Relaxed structures from a DFT study of Al on Rh's site at the 1/2⟨110⟩ edge dislocation in Rh (Fm-3m)

They can include metastable forms and reference structures, such as a clean host or a free molecule. Learned potentials proposed many of the starting structures, and made any amorphous part.

The defect in the perfect supercell (AlRh287), relaxed in PBEsol with the first 48 atoms held:
288
Lattice="21.3903 0 0 10.6951 19.6482 0 0 0 9.2623" pbc="T T T"
Rh 5.348 6.549 0
Rh 8.021 6.549 0
Rh 10.695 6.549 0
Rh 13.369 6.549 0
Rh 9.358 2.183 0.772
Rh 17.38 8.733 0.772
Rh 20.053 8.733 0.772
Rh 22.727 8.733 0.772
Rh 20.053 15.282 0.772
Rh 8.021 4.366 1.544
Rh 10.695 4.366 1.544
Rh 18.717 10.916 1.544
Rh 21.39 10.916 1.544
Rh 9.358 0 2.316
Rh 6.685 6.549 2.316
Rh 9.358 6.549 2.316
Rh 12.032 6.549 2.316
Rh 20.053 13.099 2.316
Rh 16.043 8.733 3.087
Rh 18.717 8.733 3.087
Rh 21.39 8.733 3.087
Rh 24.064 8.733 3.087
Rh 9.358 4.366 3.859
Rh 20.053 10.916 3.859
Rh 5.348 6.549 4.631
Rh 8.021 6.549 4.631
Rh 10.695 6.549 4.631
Rh 13.369 6.549 4.631
Rh 9.358 2.183 5.403
Rh 17.38 8.733 5.403
Rh 20.053 8.733 5.403
Rh 22.727 8.733 5.403
Rh 20.053 15.282 5.403
Rh 8.021 4.366 6.175
Rh 10.695 4.366 6.175
Rh 18.717 10.916 6.175
Rh 21.39 10.916 6.175
Rh 9.358 0 6.947
Rh 6.685 6.549 6.947
Rh 9.358 6.549 6.947
Rh 12.032 6.549 6.947
Rh 20.053 13.099 6.947
Rh 16.043 8.733 7.719
Rh 18.717 8.733 7.719
Rh 21.39 8.733 7.719
Rh 24.064 8.733 7.719
Rh 9.358 4.366 8.49
Rh 20.053 10.916 8.49
Rh -0.001 0 -0.001
Rh 2.672 -0.001 0.002
Rh 5.348 0.001 0.001
Rh 8.022 -0.001 0
Rh 10.695 -0.001 0
Rh 13.368 0.002 0.001
Rh 16.043 -0.001 0.001
Rh 16.043 6.55 0
Rh 18.717 6.55 0.001
Rh 24.064 6.55 0.001
Rh 21.39 6.55 0.001
Rh 8.023 13.099 0
Rh 10.693 13.1 0
Rh 16.042 13.099 0
Rh 18.717 13.099 0
Rh 21.39 13.099 0
Rh 24.064 13.099 0
Rh 1.342 2.192 0.774
Rh 4.013 2.183 0.773
Rh 6.684 2.183 0.773
Rh 12.031 2.183 0.772
Rh 14.703 2.184 0.772
Rh 17.375 2.191 0.774
Rh 20.053 2.183 0.769
Rh 6.684 8.732 0.772
Rh 9.358 8.732 0.771
Rh 12.032 8.732 0.772
Rh 14.706 8.731 0.772
Rh 25.401 8.732 0.772
Rh 9.357 15.285 0.771
Rh 12.027 15.285 0.769
Rh 14.704 15.284 0.77
Rh 17.38 15.282 0.772
Rh 22.726 15.281 0.772
Rh 25.403 15.284 0.77
Rh 28.08 15.285 0.769
Rh 2.671 4.363 1.542
Rh 5.348 4.367 1.544
Rh 13.369 4.367 1.544
Rh 16.045 4.362 1.542
Rh 18.718 4.369 1.544
Rh 21.39 4.369 1.544
Rh 8.021 10.913 1.544
Rh 10.696 10.914 1.544
Rh 13.369 10.916 1.543
Rh 16.043 10.915 1.544
Rh 24.064 10.915 1.544
Rh 26.738 10.916 1.543
Rh 10.691 17.465 1.539
Rh 13.364 17.467 1.547
Rh 16.044 17.465 1.546
Rh 18.717 17.465 1.544
Rh 21.389 17.465 1.544
Rh 24.062 17.465 1.547
Rh 26.741 17.468 1.548
Rh 29.413 17.465 1.54
Rh 1.337 0 2.312
Rh 4.009 0 2.315
Rh 6.685 0 2.316
Rh 12.031 0 2.316
Rh 14.707 0 2.314
Rh 17.379 0.001 2.312
Rh 4.01 6.548 2.316
Rh 14.707 6.547 2.316
Rh 17.38 6.55 2.316
Rh 20.054 6.548 2.318
Rh 22.728 6.55 2.316
Rh 9.358 13.092 2.322
Rh 12.03 13.1 2.315
Rh 14.706 13.099 2.315
Rh 17.38 13.099 2.315
Rh 22.727 13.099 2.315
Rh 25.401 13.099 2.315
Rh 28.077 13.101 2.315
Rh 30.748 19.644 2.312
Rh 2.675 2.183 3.09
Rh 5.348 2.183 3.088
Rh 8.021 2.183 3.088
Rh 10.695 2.183 3.088
Rh 13.368 2.183 3.088
Rh 16.041 2.183 3.09
Rh 18.715 2.183 3.083
Rh 21.391 2.183 3.084
Rh 5.348 8.733 3.088
Rh 8.021 8.732 3.087
Rh 10.695 8.732 3.087
Rh 13.369 8.733 3.088
Rh 10.694 15.285 3.09
Rh 13.368 15.282 3.086
Rh 16.043 15.282 3.088
Rh 18.716 15.282 3.087
Rh 21.39 15.281 3.087
Rh 24.064 15.281 3.087
Rh 26.738 15.283 3.086
Rh 29.413 15.284 3.09
Rh 4.011 4.366 3.859
Rh 6.684 4.366 3.86
Rh 12.032 4.366 3.86
Rh 14.705 4.366 3.86
Rh 17.379 4.367 3.86
Rh 20.053 4.362 3.862
Rh 22.728 4.367 3.86
Rh 6.683 10.915 3.858
Rh 9.358 10.92 3.856
Rh 12.032 10.915 3.859
Rh 14.706 10.916 3.859
Rh 17.38 10.916 3.859
Rh 22.727 10.916 3.859
Rh 25.401 10.916 3.86
Rh 12.042 17.465 3.86
Rh 14.71 17.465 3.86
Rh 17.381 17.465 3.859
Rh 20.053 17.465 3.86
Rh 22.726 17.465 3.86
Rh 25.396 17.465 3.859
Rh 28.065 17.465 3.858
Rh 30.748 17.465 3.86
Rh 2.673 -0.001 4.633
Rh 5.348 0.001 4.632
Rh 8.021 0.001 4.632
Rh 10.695 0 4.632
Rh 13.369 0 4.631
Rh 16.043 0 4.633
Rh 16.043 6.549 4.631
Rh 18.717 6.55 4.631
Rh 21.39 6.55 4.632
Rh 24.064 6.549 4.631
Rh 8.02 13.1 4.635
Rh 10.696 13.099 4.636
Rh 13.37 13.099 4.629
Rh 16.043 13.099 4.631
Rh 18.716 13.099 4.631
Rh 21.39 13.099 4.631
Rh 24.063 13.099 4.631
Rh 26.736 13.099 4.629
Rh 10.693 19.646 4.629
Rh 29.413 19.645 4.629
Rh 1.335 2.181 5.404
Rh 4.01 2.183 5.404
Rh 6.684 2.183 5.404
Rh 12.032 2.183 5.404
Rh 14.706 2.183 5.404
Rh 17.381 2.182 5.404
Rh 20.054 2.19 5.397
Rh 6.684 8.732 5.403
Rh 9.358 8.734 5.401
Rh 12.032 8.732 5.403
Rh 14.705 8.735 5.403
Rh 25.402 8.734 5.403
Rh 9.358 15.286 5.407
Rh 12.033 15.281 5.406
Rh 14.705 15.282 5.405
Rh 17.38 15.282 5.403
Rh 22.726 15.282 5.403
Rh 25.402 15.282 5.404
Rh 28.074 15.282 5.406
Rh 2.674 4.366 6.176
Rh 5.347 4.367 6.175
Rh 13.369 4.367 6.175
Rh 16.043 4.366 6.176
Rh 18.716 4.368 6.175
Rh 21.391 4.369 6.175
Rh 8.022 10.913 6.175
Rh 10.694 10.913 6.175
Rh 13.367 10.92 6.176
Rh 16.043 10.915 6.175
Rh 24.064 10.915 6.175
Rh 26.74 10.919 6.176
Rh 10.694 17.465 6.179
Rh 13.365 17.463 6.171
Rh 16.044 17.465 6.172
Rh 18.718 17.465 6.175
Rh 21.39 17.465 6.175
Rh 24.062 17.465 6.173
Rh 26.742 17.463 6.172
Rh 29.415 17.465 6.18
Rh 4.009 -0.002 6.949
Rh 6.685 0.001 6.947
Rh 12.031 0 6.947
Rh 4.011 6.55 6.947
Rh 14.705 6.551 6.947
Rh 17.379 6.55 6.946
Rh 20.053 6.55 6.948
Rh 22.727 6.551 6.947
Rh 9.358 13.099 6.949
Rh 12.036 13.09 6.945
Rh 14.708 13.098 6.946
Rh 17.38 13.099 6.946
Rh 22.727 13.099 6.946
Rh 25.398 13.099 6.946
Rh 28.07 13.09 6.945
Rh 25.403 19.646 6.949
Rh 30.749 19.645 6.948
Rh 12.027 19.645 6.95
Rh 28.08 19.645 6.95
Rh 2.672 2.182 7.72
Rh 5.347 2.183 7.719
Rh 8.022 2.183 7.719
Rh 10.695 2.183 7.719
Rh 13.369 2.183 7.719
Rh 16.044 2.182 7.72
Rh 18.719 2.182 7.719
Rh 21.389 2.183 7.719
Rh 5.347 8.732 7.718
Rh 8.022 8.732 7.718
Rh 10.695 8.732 7.718
Rh 13.369 8.732 7.718
Rh 10.694 15.284 7.72
Rh 13.368 15.283 7.718
Rh 16.044 15.28 7.718
Rh 18.716 15.283 7.719
Rh 21.389 15.283 7.719
Rh 24.063 15.281 7.718
Rh 26.74 15.283 7.717
Rh 29.413 15.282 7.72
Rh 4.011 4.366 8.49
Rh 6.684 4.366 8.49
Rh 12.032 4.366 8.491
Rh 14.705 4.367 8.49
Rh 17.38 4.369 8.489
Rh 20.053 4.364 8.49
Rh 22.727 4.369 8.489
Rh 6.684 10.913 8.492
Rh 9.358 10.918 8.491
Rh 12.031 10.913 8.492
Rh 14.706 10.915 8.491
Rh 17.38 10.916 8.491
Rh 22.727 10.916 8.491
Rh 25.4 10.916 8.491
Rh 12.03 17.464 8.489
Rh 14.713 17.465 8.49
Rh 17.372 17.465 8.491
Rh 20.053 17.465 8.491
Rh 22.735 17.465 8.49
Rh 25.393 17.465 8.491
Rh 28.077 17.466 8.492
Al 30.748 17.465 8.49
Rh 13.367 13.1 9.261
Rh 26.739 13.1 9.261
Rh 29.413 19.646 9.261
